Relaxed crystal structures

RaGa2 (P6/mmm), relaxed in r2SCAN:
{"group": "P6/mmm", "cell": {"a": 4.468, "c": 5.302}, "sites": [["Ra", "1a", 0, 0, 0], ["Ga", "2d", "1/3", "2/3", 0.5]]}

YGa2 (P6/mmm), relaxed in PBEsol:
{"group": "P6/mmm", "cell": {"a": 4.166, "c": 4.028}, "sites": [["Y", "1a", 0, 0, 0], ["Ga", "2d", "1/3", "2/3", 0.5]]}

NaHg2 (P6/mmm), relaxed in PBEsol:
{"group": "P6/mmm", "cell": {"a": 5.044, "c": 3.179}, "sites": [["Na", "1a", 0, 0, 0], ["Hg", "2d", "1/3", "2/3", 0.5]]}

BaAl2 (P6/mmm), relaxed in r2SCAN:
{"group": "P6/mmm", "cell": {"a": 4.575, "c": 5.242}, "sites": [["Ba", "1a", 0, 0, 0], ["Al", "2d", "1/3", "2/3", 0.5]]}

YB2 (P6/mmm), relaxed in PBEsol:
{"group": "P6/mmm", "cell": {"a": 3.272, "c": 3.827}, "sites": [["Y", "1a", 0, 0, 0], ["B", "2d", "1/3", "2/3", 0.5]]}

ThAg2 (P6/mmm), relaxed in PBEsol:
{"group": "P6/mmm", "cell": {"a": 4.809, "c": 3.295}, "sites": [["Th", "1a", 0, 0, 0], ["Ag", "2d", "1/3", "2/3", 0.5]]}
